Relaxed structures: P-3m1 Pd3P2S8(0001) on P63/mmc MoTe2(0001)

1 cell of Pd3P2S8(0001) on 4 of MoTe2(0001), with [2-1-10] along [11-20]; the film is strained by +3.3% and +3.3% in the plane and −2.7% along its normal. The learned potential PET-MAD placed the film on the substrate, for up to three pairs of terminations. DFT then relaxed up to 6 Å on each side of the interface, with the rest of the substrate held and the rest of the film rigid, and the same atoms of each slab alone.

The interface (16 Mo, 6 P, 9 Pd, 24 S and 32 Te atoms), relaxed in r2SCAN+rVV10:
87
Lattice="7.0916 0 0 -3.5458 6.1415 0 0 0 64" pbc="T T F"
Te 1.768 1.024 6.773
Te 5.314 1.024 6.773
Te -0.005 4.094 6.773
Te 3.541 4.094 6.773
Mo -0.007 2.048 8.563
Mo 3.539 2.048 8.563
Mo -1.78 5.119 8.563
Mo 1.766 5.119 8.563
Te 1.767 1.024 10.357
Te 5.313 1.024 10.357
Te -0.006 4.094 10.357
Te 3.54 4.094 10.357
Te 0 2.047 13.835
Te 3.546 2.047 13.835
Te -1.773 5.118 13.835
Te 1.773 5.118 13.835
Mo 1.773 1.024 15.63
Mo 5.319 1.024 15.63
Mo 0 4.094 15.63
Mo 3.546 4.094 15.63
Te 0 2.047 17.425
Te 3.546 2.047 17.425
Te -1.773 5.118 17.425
Te 1.773 5.118 17.425
Te 1.773 1.024 20.954
Te 5.319 1.024 20.954
Te 0 4.094 20.954
Te 3.546 4.094 20.954
Mo 0 2.047 22.75
Mo 3.546 2.047 22.75
Mo -1.773 5.118 22.75
Mo 1.773 5.118 22.75
Te 1.773 1.024 24.545
Te 5.319 1.024 24.545
Te 0 4.094 24.545
Te 3.546 4.094 24.545
Te -0.003 2.036 27.998
Te 3.544 2.034 27.991
Te -1.773 5.103 27.998
Te 1.768 5.103 27.998
Mo 1.775 1.012 29.785
Mo 5.313 1.011 29.786
Mo -0.003 4.081 29.796
Mo 3.543 4.077 29.786
Te -0.002 2.023 31.575
Te 3.544 2.034 31.587
Te -1.784 5.11 31.575
Te 1.777 5.108 31.578
S -0.056 4.046 34.628
P -0.06 4.043 36.523
S -0.062 2.207 37.583
S -1.651 4.959 37.583
S 1.529 4.96 37.586
Pd 1.708 3.019 38.894
Pd 5.259 3.019 38.892
Pd -0.062 6.086 38.893
S 1.891 1.074 40.197
S 5.076 1.075 40.196
S 3.484 3.833 40.197
P 3.483 1.994 41.248
S -0.059 4.041 41.72
S 3.486 1.992 43.153
P -0.062 4.042 43.625
S -0.062 2.2 44.663
S -1.656 4.967 44.659
S 1.533 4.961 44.665
Pd 1.711 3.024 45.971
Pd 5.262 3.017 45.97
Pd -0.068 6.09 45.968
S 1.878 1.083 47.277
S 5.075 1.064 47.273
S 3.499 3.839 47.279
P 3.483 1.994 48.311
S -0.059 4.041 48.784
S 3.486 1.992 50.217
P -0.062 4.042 50.689
S -0.061 2.207 51.745
S -1.651 4.961 51.74
S 1.524 4.963 51.743
Pd 1.707 3.024 53.041
Pd 5.257 3.021 53.038
Pd -0.065 6.091 53.039
S 1.893 1.083 54.34
S 5.07 1.083 54.341
S 3.486 3.832 54.343
P 3.482 1.999 55.404
S 3.48 1.991 57.301

The strained slab of P-3m1 Pd3P2S8(0001) alone (6 P, 9 Pd and 24 S atoms), relaxed in r2SCAN+rVV10:
39
Lattice="7.0916 0 0 -3.5458 6.1415 0 0 0 35.84" pbc="T T F"
S -0.067 4.035 6.57
P -0.066 4.037 8.462
S -0.066 2.206 9.539
S -1.652 4.954 9.537
S 1.521 4.953 9.537
Pd 1.702 3.017 10.849
Pd 5.259 3.018 10.849
Pd -0.065 6.079 10.848
S 1.888 1.071 12.153
S 5.074 1.071 12.152
S 3.48 3.83 12.154
P 3.481 1.99 13.2
S -0.061 4.037 13.672
S 3.484 1.988 15.106
P -0.064 4.038 15.578
S -0.065 2.196 16.616
S -1.658 4.963 16.612
S 1.531 4.957 16.617
Pd 1.709 3.02 17.924
Pd 5.26 3.013 17.923
Pd -0.07 6.086 17.921
S 1.876 1.08 19.229
S 5.073 1.06 19.225
S 3.497 3.836 19.232
P 3.481 1.99 20.264
S -0.061 4.037 20.736
S 3.484 1.988 22.169
P -0.064 4.038 22.641
S -0.064 2.203 23.697
S -1.654 4.958 23.693
S 1.522 4.959 23.696
Pd 1.705 3.021 24.994
Pd 5.255 3.018 24.99
Pd -0.067 6.087 24.992
S 1.891 1.079 26.293
S 5.068 1.079 26.294
S 3.483 3.829 26.296
P 3.479 1.995 27.357
S 3.478 1.988 29.253
